Relaxed surfaces of CaPt5 (P6/mmm)

Miller indices refer to the conventional cell with roughly a = 5.4 Å, c = 4.4 Å. A slab's termination, or an adsorbate's site, needn't be the most stable one. Unless it was free, the lattice is the bulk crystal's, which may come from another functional.

A (10-10) slab (3 Ca and 15 Pt atoms), relaxed in r2SCAN with the first 6 atoms held:
18
Lattice="4.3854 0 0 0 5.3525 0 0 0 27.3811" pbc="T T F"
Pt 2.193 0 12.145
Ca 0 2.676 12.145
Pt 0 0 13.691
Pt 2.193 1.338 14.463
Pt 2.193 4.014 14.463
Pt 0 2.676 15.236
Pt 2.193 2.676 7.457
Ca 0 0 7.758
Pt 0 2.676 8.942
Pt 2.193 1.348 9.817
Pt 2.193 4.005 9.817
Pt 0 0 10.639
Ca 0 0 16.617
Pt 2.193 2.676 16.788
Pt 0 2.676 18.671
Pt 2.193 1.313 19.071
Pt 2.193 4.04 19.071
Pt 0 0 19.328

A (30-31) slab (16 Ca and 80 Pt atoms), relaxed in r2SCAN:
96
Lattice="5.3525 0 0 0 27.8981 0 0 0 26.6786" pbc="T T F"
Pt 2.676 25.792 7.594
Pt 1.383 20.818 8.294
Pt 3.97 20.818 8.294
Pt 2.676 4.567 8.391
Pt 1.302 6.821 8.427
Pt 4.051 6.821 8.427
Pt 0 18.558 8.379
Pt 2.676 23.111 8.472
Ca 0 27.684 8.467
Ca 2.676 14.191 8.553
Pt 0 9.103 8.675
Pt 0 16.065 8.917
Pt 2.676 2.135 9.052
Pt 2.676 8.998 9.178
Pt 0 22.873 9.273
Pt 1.313 11.215 9.565
Pt 4.04 11.215 9.565
Pt 2.676 27.459 9.635
Pt 0 13.479 9.682
Pt 1.35 25.097 9.747
Pt 4.002 25.097 9.747
Ca 2.676 18.401 9.823
Ca 0 4.269 9.883
Pt 2.676 6.129 10.546
Pt 0 20.235 10.47
Pt 2.676 12.955 11.102
Pt 1.334 15.319 11.131
Pt 4.019 15.319 11.131
Pt 0 17.632 11.112
Pt 1.339 1.282 11.23
Pt 4.014 1.282 11.23
Ca 0 8.145 11.241
Ca 2.676 22.233 11.183
Pt 0 26.859 11.24
Pt 2.676 3.582 11.288
Pt 2.676 10.293 11.712
Pt 0 24.223 11.831
Ca 0 12.352 12.488
Pt 2.676 7.755 12.565
Pt 1.336 19.4 12.635
Pt 4.017 19.4 12.635
Pt 0 21.711 12.621
Ca 2.676 26.313 12.6
Pt 1.339 5.413 12.74
Pt 4.013 5.413 12.74
Pt 2.676 17.088 12.659
Pt 0 3.089 12.761
Pt 2.676 14.497 13.278
Pt 0 0.508 13.4
Pt 1.337 9.592 13.939
Pt 4.016 9.592 13.939
Pt 2.676 11.915 13.918
Pt 1.341 23.502 14.043
Pt 4.012 23.502 14.043
Pt 0 25.814 14.02
Pt 0 7.249 14.114
Ca 0 16.59 14.079
Pt 2.676 21.191 14.058
Ca 2.676 2.652 14.191
Pt 2.676 18.68 14.847
Pt 0 4.711 14.967
Ca 2.676 6.86 15.438
Pt 0 11.423 15.391
Pt 1.338 13.723 15.448
Pt 4.015 13.723 15.448
Pt 2.676 16.044 15.439
Ca 0 20.67 15.496
Pt 1.343 27.584 15.548
Pt 4.01 27.584 15.548
Pt 0 2.05 15.576
Pt 2.676 25.27 15.566
Pt 0 8.875 16.133
Pt 2.676 22.668 16.208
Ca 2.676 10.735 16.796
Pt 1.326 17.806 16.932
Pt 4.026 17.806 16.932
Ca 0 24.501 16.856
Pt 2.676 1.525 16.997
Pt 0 15.444 17.044
Pt 1.363 3.79 17.114
Pt 3.989 3.79 17.114
Pt 2.676 20.029 17.405
Pt 0 6.007 17.501
Pt 0 12.869 17.626
Pt 2.676 26.838 17.761
Pt 2.676 5.902 18.003
Ca 0 0.814 18.126
Ca 2.676 15.218 18.212
Pt 0 19.792 18.207
Pt 1.375 8.183 18.252
Pt 3.978 8.183 18.252
Pt 0 10.437 18.288
Pt 2.676 24.345 18.299
Pt 1.293 22.084 18.385
Pt 4.059 22.084 18.385
Pt 0 17.11 19.085

A (11-21) slab (10 Ca and 50 Pt atoms), relaxed in r2SCAN:
60
Lattice="6.9196 0 0 -1.4184 13.7664 0 0 0 26.4423" pbc="T T F"
Pt 6.48 0.382 7.778
Pt 1.98 0.237 8.726
Pt 0.583 2.533 8.677
Pt 3.847 6.069 8.703
Pt -0.119 9.319 8.719
Pt 5.455 11.724 8.713
Pt 3.048 12.912 8.695
Ca 4.328 2.351 8.83
Pt 6.218 5.022 8.787
Pt 1.186 7.082 8.782
Ca 3.613 9.212 8.895
Pt 1.789 4.663 9.682
Pt 1.013 11.541 9.711
Pt 2.103 2.277 10.899
Pt 4.178 4.576 10.904
Pt 1.385 9.166 10.924
Pt 3.43 11.428 10.914
Pt -0.294 3.501 10.963
Pt 2.726 6.851 10.972
Pt -1.054 10.332 10.97
Ca -1.415 13.744 10.964
Pt 2.006 13.723 10.963
Ca -0.698 6.886 11.066
Pt 4.531 2.174 12.048
Pt 3.78 9.058 12.127
Pt 2.448 0.956 13.215
Pt 0.041 2.111 13.199
Ca 2.07 4.375 13.221
Pt 5.53 4.375 13.221
Pt 4.099 6.64 13.243
Pt 1.693 7.795 13.227
Pt -0.702 8.986 13.241
Ca 1.361 11.259 13.221
Pt 4.821 11.259 13.221
Pt 3.423 13.532 13.201
Pt -1.058 13.459 14.315
Pt -0.391 6.577 14.394
Ca 4.839 1.865 15.376
Pt 1.414 1.9 15.47
Pt -0.038 4.175 15.538
Pt 4.434 5.25 15.479
Pt 2.037 6.474 15.543
Pt 0.715 8.794 15.479
Ca 4.137 8.773 15.478
Pt -0.708 11.09 15.528
Pt 3.776 12.185 15.473
Pt 1.337 13.351 15.519
Pt 1.709 10.976 16.731
Pt 2.351 4.088 16.76
Ca -0.891 13.306 17.547
Ca -0.188 6.4 17.612
Pt 2.955 1.669 17.66
Pt 0.294 2.682 17.739
Pt 4.842 3.729 17.655
Pt 2.161 8.514 17.717
Pt -0.326 9.605 17.747
Pt 4.187 10.793 17.73
Pt 2.841 13.198 17.723
Pt 3.557 6.218 17.765
Pt 4.579 8.369 18.665

A (20-21) slab (10 Ca and 50 Pt atoms), relaxed in r2SCAN:
60
Lattice="10.2751 0 0 -2.7882 10.3355 0 0 0 25.2656" pbc="T T F"
Ca 0.17 0.048 7.933
Pt 3.643 3.741 8.387
Pt 2.259 8.943 8.354
Pt 1.165 2.99 8.546
Pt -0.263 8.341 8.547
Pt 6.944 0.505 8.585
Pt 6.215 3.02 8.59
Pt 5.489 5.684 8.594
Pt 4.857 8.222 8.588
Pt 8.752 2.401 8.94
Pt 7.381 7.495 8.939
Ca 3.959 1.061 9.675
Ca 2.554 6.241 9.662
Pt 7.579 4.816 10.032
Pt 6.083 9.959 10.25
Pt 0.442 1.522 10.622
Pt -0.223 4.077 10.591
Pt -0.933 6.692 10.585
Pt -1.647 9.246 10.615
Pt 3.524 9.264 10.642
Pt 4.969 4.114 10.665
Pt 2.359 3.396 10.914
Pt 0.931 8.577 10.929
Ca 7.517 2.069 11.624
Ca 6.132 7.158 11.621
Pt 0.954 5.801 12.248
Pt 2.348 0.636 12.279
Pt 4.237 2.526 12.634
Pt 3.524 5.109 12.633
Pt 8.662 5.109 12.633
Pt 2.811 7.691 12.632
Pt 2.13 10.276 12.633
Pt 7.267 10.276 12.633
Pt 6.094 4.416 13.018
Pt 4.699 9.581 12.986
Ca 0.916 3.06 13.645
Ca -0.469 8.148 13.642
Pt 6.117 1.64 14.337
Pt 4.689 6.821 14.351
Pt 3.524 0.954 14.623
Pt 2.079 6.103 14.601
Pt 6.606 8.695 14.644
Pt 8.695 0.971 14.651
Pt 7.981 3.525 14.681
Pt 7.271 6.14 14.675
Pt 0.965 0.258 15.016
Pt -0.531 5.401 15.233
Ca 4.494 3.976 15.603
Ca 3.089 9.156 15.59
Pt -0.333 2.722 16.327
Pt -1.704 7.816 16.326
Pt 7.311 1.876 16.719
Pt 2.191 1.995 16.677
Pt 1.559 4.533 16.671
Pt 0.833 7.197 16.675
Pt 5.883 7.227 16.719
Pt 0.104 9.712 16.68
Pt 4.789 1.274 16.912
Pt 3.405 6.476 16.879
Ca 6.878 10.17 17.332

A (11-20) slab (10 Ca and 50 Pt atoms), relaxed in r2SCAN:
60
Lattice="8.7709 0 0 0 9.2708 0 0 0 28.4012" pbc="T T F"
Pt 6.578 2.18 7.706
Pt 6.578 7.09 7.706
Pt 0.035 3.164 8.875
Pt 4.35 3.164 8.875
Pt 6.578 4.635 8.9
Pt 0.035 6.107 8.875
Pt 4.35 6.107 8.875
Ca 4.635 0 8.981
Ca 8.522 0 8.981
Pt 2.193 4.635 9.016
Pt 2.193 2.288 10.118
Pt 2.193 6.983 10.118
Pt 6.578 2.355 10.273
Pt 6.578 6.916 10.273
Pt 2.193 0 11.422
Pt 0.012 1.554 11.532
Pt 4.373 1.554 11.532
Ca 4.388 4.635 11.517
Ca 8.768 4.635 11.517
Pt 0.012 7.717 11.532
Pt 4.373 7.717 11.532
Pt 6.578 0 11.553
Pt 2.193 2.286 12.854
Pt 6.578 2.319 12.893
Pt 2.193 6.984 12.854
Pt 6.578 6.952 12.893
Ca 0 0 14.201
Ca 4.385 0 14.201
Pt 0 3.106 14.201
Pt 4.385 3.106 14.201
Pt 2.193 4.635 14.16
Pt 6.578 4.635 14.241
Pt 0 6.165 14.201
Pt 4.385 6.165 14.201
Pt 2.193 2.319 15.508
Pt 6.578 2.286 15.547
Pt 2.193 6.952 15.508
Pt 6.578 6.984 15.547
Pt 2.193 0 16.848
Pt 4.397 1.554 16.87
Pt 8.759 1.554 16.87
Ca 0.003 4.635 16.885
Ca 4.382 4.635 16.885
Pt 4.397 7.717 16.87
Pt 8.759 7.717 16.87
Pt 6.578 0 16.98
Pt 2.193 2.355 18.129
Pt 2.193 6.916 18.129
Pt 6.578 2.288 18.283
Pt 6.578 6.983 18.283
Ca 0.249 0 19.42
Ca 4.136 0 19.42
Pt 6.578 4.635 19.385
Pt 4.42 3.164 19.526
Pt 8.736 3.164 19.526
Pt 2.193 4.635 19.501
Pt 4.42 6.107 19.526
Pt 8.736 6.107 19.526
Pt 2.193 2.18 20.695
Pt 2.193 7.09 20.695

A (21-30) slab (12 Ca and 60 Pt atoms), relaxed in r2SCAN:
72
Lattice="8.7709 0 0 0 14.1614 0 0 0 25.5321" pbc="T T F"
Pt 6.619 1.9 7.786
Ca 4.361 8.939 7.912
Pt 4.374 5.862 8.234
Pt 6.586 4.525 8.499
Pt 2.149 11.894 8.475
Pt 6.609 11.97 8.48
Pt 2.205 4.533 8.635
Pt 0.02 5.939 8.563
Pt 0.034 3.13 8.738
Pt 4.363 3.057 8.697
Ca 4.5 0.055 9.283
Pt 6.48 7.027 9.255
Pt 2.287 7.073 9.254
Ca 8.685 14.14 9.422
Pt 8.76 10.995 9.689
Pt 4.381 11.258 9.731
Pt 8.76 8.182 9.985
Pt 6.52 9.653 10.034
Pt 2.18 2.39 10.084
Pt 2.23 9.652 10.082
Pt 6.595 2.518 10.263
Pt 4.385 8.136 10.578
Ca 4.414 5.025 11.019
Pt 2.131 12.095 11.07
Pt 6.632 12.103 11.075
Ca 8.741 5.074 11.185
Pt 0.012 1.997 11.629
Pt 4.374 1.999 11.573
Pt 2.186 0.458 11.923
Pt 2.077 7.678 11.86
Pt 6.689 7.684 11.858
Pt 6.579 0.474 11.984
Pt 4.381 13.098 12.095
Pt 0.001 13.111 12.33
Pt 2.193 3.032 12.715
Ca 8.766 10.057 12.693
Pt 6.578 3.037 12.817
Ca 4.38 10.173 12.839
Pt 4.387 7.12 13.202
Pt 8.767 7.132 13.437
Pt 2.193 5.595 13.549
Pt 6.571 5.611 13.609
Pt 2.303 12.547 13.674
Pt 6.463 12.552 13.673
Pt 4.397 4.072 13.903
Pt 8.759 4.07 13.959
Ca 4.356 0.995 14.347
Ca 0.029 1.044 14.513
Pt 2.247 8.128 14.457
Pt 6.517 8.135 14.462
Pt 0 12.094 14.954
Pt 2.209 3.552 15.269
Pt 6.566 3.679 15.448
Pt 6.616 10.578 15.45
Pt 2.135 10.577 15.498
Pt 4.374 12.048 15.547
Pt 8.766 8.973 15.801
Pt 4.375 9.235 15.843
Ca 4.299 6.091 16.11
Ca 0.115 6.014 16.249
Pt 2.095 13.203 16.277
Pt 6.673 13.158 16.278
Pt 4.419 2.939 16.795
Pt 8.748 3.012 16.835
Pt 6.59 1.536 16.897
Pt 4.405 0.131 16.97
Pt 2.2 1.544 17.034
Pt 2.223 8.26 17.052
Pt 6.534 8.337 17.057
Pt 8.76 0.207 17.298
Ca 8.746 11.292 17.62
Pt 2.234 4.169 17.746

A (21-31) slab (7 Ca and 35 Pt atoms), relaxed in r2SCAN with the first 14 atoms held:
42
Lattice="6.9196 0 0 3.4886 9.6648 0 0 0 25.8666" pbc="T T F"
Pt 7.629 3.724 11.306
Pt 5.204 2.609 11.577
Pt 2.779 1.494 11.849
Pt 3.134 4.097 12.391
Pt 4.878 8.93 12.391
Ca 8.338 8.93 12.391
Pt 3.489 6.7 12.933
Pt 7.983 5.586 13.204
Pt 5.559 4.471 13.476
Pt 4.169 2.242 14.018
Ca 7.629 2.242 14.018
Pt 5.913 7.074 14.018
Pt 2.779 0.012 14.56
Pt 3.843 8.562 14.831
Pt 3.25 0.048 7.571
Pt 5.147 4.851 7.786
Ca 0.134 0.057 7.851
Pt 5.567 7.385 8.053
Pt 3.137 6.276 8.386
Pt 7.586 5.255 8.598
Pt 6.255 3.017 9.134
Pt 8.02 7.861 9.092
Ca 2.905 3.161 9.227
Pt 4.814 0.829 9.583
Pt 5.922 9.265 10.003
Pt 3.481 8.18 10.26
Pt 7.261 1.125 10.747
Ca 5.59 5.999 10.783
Pt 8.982 5.97 10.783
Pt 8.322 7.432 15.143
Ca 3.458 5.183 15.409
Pt 6.953 5.178 15.601
Pt 5.161 0.366 15.677
Pt 3.056 1.903 16.428
Pt 5.529 2.849 16.507
Pt 0.645 0.838 16.667
Ca 6.05 7.988 17.052
Pt 8.029 3.365 17.232
Pt 9.778 8.146 17.251
Pt 8.578 5.916 17.709
Pt 3.592 4.114 17.884
Pt 6.034 4.996 18.018
